Relaxed crystal structures

TlIn3I4 (Pmm2), relaxed in r2SCAN+rVV10:
{"group": "Pmm2", "cell": {"a": 4.792, "b": 4.8, "c": 12.75}, "sites": [["Tl", "1a", 0, 0, 0.397], ["In", "1b", 0, 0.5, 0.6018], ["In", "1c", 0.5, 0, 0.8983], ["In", "1d", 0.5, 0.5, 0.0962], ["I", "1a", 0, 0, 0.134], ["I", "1b", 0, 0.5, 0.8468], ["I", "1c", 0.5, 0, 0.6386], ["I", "1d", 0.5, 0.5, 0.3438]]}

InI (Fm-3m), relaxed in r2SCAN+rVV10:
{"group": "Fm-3m", "cell": {"a": 6.881}, "sites": [["In", "4a", 0, 0, 0], ["I", "4b", 0.5, 0.5, 0.5]]}

CsTlGe2I6 (R3), relaxed in r2SCAN+rVV10:
{"group": "R3", "cell": {"a": 8.246, "c": 20.947}, "sites": [["Cs", "3a", 0, 0, 0.25], ["Tl", "3a", 0, 0, 0.7842], ["Ge", "3a", 0, 0, 0.0128], ["Ge", "3a", 0, 0, 0.508], ["I", "9b", 0.5346, -0.0008, 0.2426], ["I", "9b", 0.4306, -0.0061, 0.7453]]}

TlIn3I4 (Pm), relaxed in r2SCAN+rVV10:
{"group": "Pm", "cell": {"a": 9.588, "b": 4.797, "c": 6.807, "beta": 110.52}, "sites": [["Tl", "1a", 0.1995, 0, 0.798], ["In", "1a", 0.7015, 0, 0.7824], ["In", "1b", 0.8005, 0.5, 0.1806], ["In", "1b", 0.3037, 0.5, 0.2052], ["I", "1a", 0.0707, 0, 0.2667], ["I", "1a", 0.5703, 0, 0.2729], ["I", "1b", 0.9208, 0.5, 0.6815], ["I", "1b", 0.4282, 0.5, 0.6927]]}

TlIn3I3Br (Pm), relaxed in r2SCAN+rVV10:
{"group": "Pm", "cell": {"a": 9.457, "b": 4.733, "c": 6.757, "beta": 110.14}, "sites": [["Tl", "1a", 0.1995, 0, 0.798], ["In", "1a", 0.7001, 0, 0.7718], ["In", "1b", 0.7997, 0.5, 0.1772], ["In", "1b", 0.3296, 0.5, 0.204], ["I", "1a", 0.074, 0, 0.261], ["Br", "1a", 0.5748, 0, 0.2861], ["I", "1b", 0.921, 0.5, 0.6779], ["I", "1b", 0.43, 0.5, 0.6886]]}

TlIn3I4 (Pm), relaxed in r2SCAN:
{"group": "Pm", "cell": {"a": 9.692, "b": 4.9, "c": 6.925, "beta": 110.36}, "sites": [["Tl", "1a", 0.1995, 0, 0.798], ["In", "1a", 0.7013, 0, 0.7805], ["In", "1b", 0.8052, 0.5, 0.1959], ["In", "1b", 0.3075, 0.5, 0.2197], ["I", "1a", 0.0724, 0, 0.2721], ["I", "1a", 0.5721, 0, 0.2795], ["I", "1b", 0.9231, 0.5, 0.6895], ["I", "1b", 0.4301, 0.5, 0.7008]]}

Tl2InI3 (Cmmm), relaxed in r2SCAN+rVV10:
{"group": "Cmmm", "cell": {"a": 5.317, "b": 19.782, "c": 4.499}, "sites": [["In", "2a", 0, 0, 0], ["Tl", "4j", 0, 0.3242, 0.5], ["I", "2c", 0.5, 0, 0.5], ["I", "4i", 0, 0.1691, 0]]}
